Relaxed structures: amorphous Fe40Ni31B17P12

A learned potential made each cell by melting and quenching, and DFT then relaxed it at 0 K.

A cell of the glass, with its volume free (B16Fe39Ni30P12), relaxed in r2SCAN:
97
Lattice="10.0423 0 0 0 10.0423 0 0 0 10.0423" pbc="T T T"
Ni 0.095 7.356 0.01
Ni 8.247 1.335 0.097
B 6.24 1.629 0.368
Ni 7.383 7.197 0.612
Fe 6.022 9.579 0.606
Fe 2.074 0.765 0.857
Fe 10.027 2.832 0.926
Fe 9.013 5.11 0.946
Ni 7.18 3.254 1.076
P 2.798 5.895 1.056
B 3.952 0.077 1.237
Ni 8.771 9.059 1.298
P 6.517 5.292 1.367
Fe 4.559 4.22 1.522
Fe 4.853 7.182 1.468
Ni 2.41 8.267 1.559
Fe 2.054 3.832 1.684
Fe 4.941 1.822 1.941
B 8.992 7.082 1.899
P 9.459 0.98 2.032
B 0.421 8.039 2.069
Ni 0.858 6.062 2.184
Fe 7.15 0.973 2.344
B 0.172 4.153 2.552
Fe 5.113 9.356 2.788
Ni 0.871 9.73 2.862
Fe 8.057 5.486 3.02
Ni 7.202 7.992 3.049
Ni 3.079 0.63 3.135
Fe 8.743 2.88 3.095
Fe 3.115 5.549 3.173
P 3.341 2.841 3.266
Ni 6.349 3.483 3.277
Fe 5.647 5.917 3.407
Fe 1.045 2.286 3.588
P 4.122 7.551 3.764
Fe 9.503 7.247 3.94
Fe 1.926 7.923 4.065
B 1.373 5.924 4.179
Ni 9.035 0.448 4.254
P 6.85 9.839 4.323
Fe 5.309 1.495 4.48
Ni 4.453 4.087 4.624
Fe 9.654 4.803 4.619
B 7.494 6.72 4.602
P 7.555 3.092 5.016
Fe 4.04 9.45 5.077
Fe 1.861 4.159 5.212
Fe 1.735 0.175 5.306
Ni 5.752 7.435 5.342
Ni 6.628 5.013 5.397
Fe 3.149 2.046 5.467
Ni 3.435 6.261 5.455
P 0.191 8.632 5.502
Ni 9.605 2.581 5.6
Ni 7.963 8.566 5.676
Ni 0.856 6.604 5.978
Fe 7.487 1.173 6.241
B 1.232 1.931 6.335
Ni 8.474 6.214 6.274
B 3.598 4.203 6.37
Fe 5.746 2.923 6.462
Fe 5.784 9.528 6.736
Fe 9.792 0.362 6.784
B 3.35 9.651 6.978
Ni 7.968 3.771 7.235
Ni 0.212 4.579 7.155
Ni 4.926 5.365 7.248
Ni 4.168 7.783 7.267
Ni 4.32 1.286 7.398
B 6.872 5.44 7.426
Ni 1.8 8.399 7.406
Ni 2.437 5.628 7.5
Fe 2.249 3.197 7.609
Fe 9.416 7.933 7.611
B 7.844 9.462 7.738
B 4.273 3.359 7.81
Fe 6.897 7.555 7.899
Fe 1.93 0.813 8.032
B 8.366 1.058 8.133
B 0.7 6.444 8.066
Fe 9.995 2.344 8.22
Ni 6.426 0.954 8.547
Fe 8.592 5.873 8.685
Fe 6.027 3.413 8.911
Fe 9.732 9.784 9.088
Ni 3.802 9.575 9.188
Fe 2.998 7.029 9.296
P 5.179 7.888 9.276
B 8.321 8.331 9.328
P 8.515 3.596 9.361
Fe 3.514 4.449 9.399
Ni 5.737 5.785 9.433
Fe 1.024 4.959 9.563
P 1.692 8.941 9.593
Fe 4.117 1.963 9.712
P 1.831 2.668 9.707

A cell of the glass, with its volume free (B18Fe41Ni32P12), relaxed in r2SCAN:
103
Lattice="10.2007 0 0 0 10.2007 0 0 0 10.2007" pbc="T T T"
B 4.301 6.071 0.044
Fe 0.269 10.059 0.109
Fe 6.247 5.305 0.155
Fe 8.297 1.585 0.434
Ni 7.027 7.589 0.397
Fe 4.49 0.38 0.638
Fe 0.867 2.17 0.597
P 3.274 2.384 0.608
P 0.614 4.967 0.624
Ni 5.771 2.599 0.689
P 7.679 3.645 0.729
P 1.955 8.668 0.695
Ni 8.667 5.639 0.804
Ni 0.132 7.428 0.761
Fe 2.443 6.311 1.006
Ni 4.113 4.412 1.184
Fe 8.612 9.308 1.294
P 5.496 8.795 1.51
Fe 2.329 0.579 1.868
P 9.683 1.015 2.048
Fe 9.58 3.53 2.025
B 7.061 6.321 2.055
Fe 4.914 6.651 2.091
B 8.772 7.243 2.08
Fe 6.542 0.52 2.18
Fe 1.994 3.948 2.386
Ni 6.372 4.407 2.451
Fe 3.257 8.6 2.621
Fe 0.536 9.036 2.568
Fe 4.419 2.406 2.717
Fe 0.545 5.896 2.74
B 4.423 0.347 2.784
Ni 7.154 8.253 2.876
B 2.781 6.193 3.044
Fe 7.77 2.38 3.216
Ni 8.404 5.501 3.245
Fe 1.063 1.752 3.476
Fe 4.317 4.692 3.699
B 1.883 9.719 3.929
Ni 9.026 10.18 3.912
Ni 9.331 7.632 4.03
B 2.843 3.017 4.05
B 5.97 3.201 4.061
Ni 5.157 9.144 4.064
B 7.07 9.99 4.131
Ni 1.611 7.573 4.175
Fe 6.248 6.459 4.282
Fe 3.238 0.929 4.369
Fe 9.939 3.959 4.42
Ni 5.764 1.257 4.489
Ni 3.893 7.024 4.501
Fe 2.227 4.984 4.816
P 9.415 1.898 4.985
B 6.052 4.576 5.133
P 0.155 6.064 5.165
Fe 7.604 8.445 5.367
Fe 4.364 3.054 5.508
Fe 0.847 0.353 5.608
Fe 8.13 5.427 5.616
Fe 1.565 2.725 5.678
Fe 7.376 3.002 5.709
B 4.544 0.108 5.831
Fe 2.899 9.035 5.775
B 9.546 9.127 5.797
B 6.228 9.86 5.799
Fe 8.116 0.513 6.247
Ni 5.338 8.044 6.235
Fe 4.198 5.47 6.32
Ni 1.734 6.797 6.556
B 0.887 8.705 6.641
Ni 3.159 1.176 6.83
Ni 9.491 7.36 6.809
Ni 0.414 4.626 6.933
Ni 5.756 1.319 6.995
P 7.192 7.01 7.023
Fe 9.572 2.26 7.163
Ni 6.303 4.88 7.171
P 3.6 7.557 7.348
Ni 2.923 3.746 7.362
B 5.145 3.187 7.512
P 8.463 4.117 7.468
B 1.859 10.012 7.481
Ni 10.036 10.074 7.825
Fe 6.931 9.108 7.865
Fe 4.374 9.615 8.111
Fe 1.409 2.05 8.28
Fe 5.477 6.939 8.618
Fe 1.422 8.184 8.648
Ni 6.889 3.098 8.738
Ni 8.049 5.88 8.668
Fe 2.84 5.993 8.696
Ni 4.168 2.025 8.859
Ni 4.631 4.446 8.936
Ni 0.4 6.009 8.93
B 9.738 1.514 9.137
Ni 9.014 8.073 9.126
P 8.373 10.099 9.231
Fe 6.267 0.761 9.324
Ni 2.504 0.197 9.415
Fe 9.596 3.587 9.39
B 5.687 8.874 9.574
Ni 2.197 3.96 9.715
Ni 3.894 8.079 10.152

A cell of the glass, with its volume free (B16Fe39Ni30P12), relaxed in r2SCAN:
97
Lattice="10.0562 0 0 0 10.0562 0 0 0 10.0562" pbc="T T T"
P 5.446 3.218 0.045
Ni 9.091 8.088 0.012
B 9.374 2.132 0.091
Fe 6.644 8.449 0.114
B 5.119 6.211 0.187
Ni 6.215 1.052 0.262
Fe 0.344 0.135 0.509
Fe 2.887 8.946 0.577
P 2.474 1.093 0.733
Ni 7.577 3.272 0.736
Fe 8.834 5.669 0.687
B 5.021 9.434 0.785
B 9.519 3.73 0.93
Fe 1.367 4.979 1.099
B 8.119 9.495 1.088
Ni 4.027 4.785 1.287
Fe 0.802 7.418 1.482
Fe 0.838 2.451 1.569
Ni 6.341 5.328 1.876
Fe 5.066 7.531 1.869
Fe 8.526 1.352 1.954
Ni 7.743 7.462 2.055
Ni 4.046 0.338 2.169
Fe 5.501 2.738 2.288
Fe 6.508 9.801 2.429
Ni 9.405 9.086 2.537
Fe 3.053 2.515 2.6
Fe 2.891 6.774 2.603
P 2.299 9.056 2.69
Ni 9.654 4.452 2.826
P 7.574 3.603 2.936
B 9.433 6.99 3.082
B 0.918 6.158 3.163
Fe 0.803 0.729 3.279
P 4.264 4.428 3.394
Fe 2.091 4.553 3.398
P 6.443 7.849 3.773
P 4.971 1.102 3.923
P 0.824 2.905 3.893
Fe 7.658 5.813 3.911
Ni 7.128 1.695 4.031
Fe 4.209 8.62 4.112
Ni 5.027 6.252 4.171
P 8.827 0.357 4.344
Fe 1.03 8.149 4.291
Fe 2.748 0.396 4.553
Ni 8.524 8.188 4.577
Fe 6.08 3.915 4.711
Fe 9.815 6.02 4.938
Fe 2.467 6.331 5.027
Fe 8.802 3.646 5.065
Ni 2.839 2.696 5.205
Fe 6.363 9.618 5.348
Fe 0.415 1.636 5.65
B 2.69 8.417 5.73
Ni 5.275 1.857 5.899
Ni 1.028 4.168 5.859
Fe 6.808 7.298 6.044
P 7.378 5.136 6.132
Fe 7.89 1.89 6.339
Ni 4.362 7.568 6.264
Ni 1.365 9.641 6.446
Fe 5.174 5.429 6.52
Ni 8.926 9.8 6.47
B 1.32 7.562 6.574
Ni 3.951 9.951 6.607
B 2.364 1.293 6.675
P 4.117 3.564 6.698
B 0.764 5.921 6.767
Ni 9.336 7.378 6.854
B 9.801 3.021 7.068
B 5.647 8.849 7.217
Fe 9.12 4.895 7.399
Ni 2.656 5.913 7.407
Fe 6.307 3.47 7.575
Fe 2.144 3.143 7.705
Ni 6.456 0.689 7.757
Ni 7.497 8.546 7.96
Ni 0.211 1.372 8.092
Fe 2.819 8.235 8.147
Ni 0.29 8.97 8.313
Fe 4.444 1.913 8.369
Ni 5.432 7.07 8.36
Ni 8.29 2.708 8.52
Ni 2.427 0.591 8.632
P 8.171 6.612 8.701
Fe 4.243 4.703 8.775
Fe 0.585 6.343 8.902
Ni 4.729 9.558 8.877
B 2.103 4.838 9.088
Fe 8.378 0.375 9.225
Fe 0.342 3.743 9.158
Ni 6.671 5.137 9.409
B 1.311 8.16 9.724
Fe 2.839 3.134 10.036
Fe 2.923 6.559 9.962
B 4.543 7.896 9.964

A cell of the glass, with its volume free (B18Fe41Ni32P12), relaxed in r2SCAN:
103
Lattice="10.2081 0 0 0 10.2081 0 0 0 10.2081" pbc="T T T"
Fe 8.244 4.714 0.129
B 3.481 8.244 0.21
Fe 4.844 9.769 0.238
B 8.559 2.049 0.328
Ni 0.234 5.921 0.308
Ni 3.186 1.527 0.433
B 5.307 1.595 0.387
B 3.862 5.378 0.373
B 7.035 6.576 0.464
Ni 9.895 8.375 0.603
Ni 4.644 3.467 0.703
Ni 7.055 0.776 0.847
Ni 7.452 8.564 0.823
Fe 2.234 4.1 0.932
Fe 1.957 9.65 0.991
B 8.661 6.802 1.086
Fe 5.123 7.055 1.242
Fe 10.049 3.337 1.353
Fe 9.504 0.469 1.474
Fe 2.562 6.832 1.477
Fe 6.372 4.78 1.66
B 3.788 8.666 1.865
Fe 7.781 2.858 2.227
P 3.422 2.578 2.325
B 0.476 9.078 2.278
Ni 1.421 1.415 2.431
Ni 8.919 5.259 2.41
P 0.948 5.409 2.365
Ni 5.573 1.821 2.464
Fe 3.91 5.039 2.518
B 8.765 8.918 2.474
Ni 3.682 0.289 2.665
Fe 5.884 9.371 2.684
Fe 7.223 7.195 2.863
Fe 10.136 7.321 3.12
B 5.575 6.013 3.155
Ni 7.786 0.482 3.278
P 9.666 1.947 3.292
Fe 1.659 3.662 3.389
Ni 2.145 8.672 3.449
Fe 4.435 7.664 3.653
Ni 6.989 4.747 3.891
Ni 2.35 6.235 3.981
Fe 10.163 9.945 4.021
P 2.27 0.536 4.345
Ni 3.839 2.121 4.459
Ni 9.108 3.641 4.491
P 8.909 5.974 4.529
B 6.133 8.343 4.594
Fe 8.309 8.411 4.586
Fe 6.637 2.335 4.69
P 3.015 4.235 4.937
Ni 4.741 5.542 4.889
Fe 0.968 2.229 5.176
Fe 4.079 9.6 5.163
Ni 0.729 5.134 5.3
B 2.958 7.79 5.259
Fe 8.817 1.258 5.434
Ni 6.576 10.072 5.418
Fe 6.941 6.616 5.521
Fe 0.768 7.547 5.532
P 6.374 4.335 5.9
P 5.166 1.37 6.241
P 9.378 9.517 6.229
Fe 1.411 9.795 6.152
Fe 5.025 7.755 6.42
Fe 2.941 5.959 6.514
Fe 4.425 3.472 6.556
Ni 2.966 1.343 6.74
P 8.084 2.855 6.755
Fe 9.079 6.494 6.802
Fe 1.951 3.649 6.89
Ni 9.828 4.026 6.946
Ni 2.734 8.216 7.239
Fe 7.576 8.736 7.284
Fe 5.219 5.629 7.393
Fe 0.233 1.349 7.463
Ni 7.062 1.163 7.613
B 6.957 6.803 7.559
Fe 4.959 9.867 7.67
Ni 7.517 4.774 7.867
Fe 1.036 6.076 7.905
Fe 0.093 8.551 7.989
B 5.469 3.803 8.421
Fe 4.658 1.918 8.613
B 9.447 5.095 8.64
P 2.334 2.277 8.713
Ni 8.947 2.829 8.826
Ni 3.444 4.245 8.8
B 3.966 8.58 8.791
Fe 2.475 10.15 8.775
Ni 3.705 6.65 8.985
Ni 0.889 3.967 9.143
Fe 8.508 7.003 9.086
Fe 5.956 7.714 9.078
P 6.792 9.789 9.175
Ni 8.891 0.227 9.281
Ni 1.681 7.817 9.566
B 0.563 9.748 9.606
Ni 5.737 5.323 9.689
Ni 6.688 2.884 9.795
B 2.133 5.663 9.751
Fe 0.667 1.576 10.111
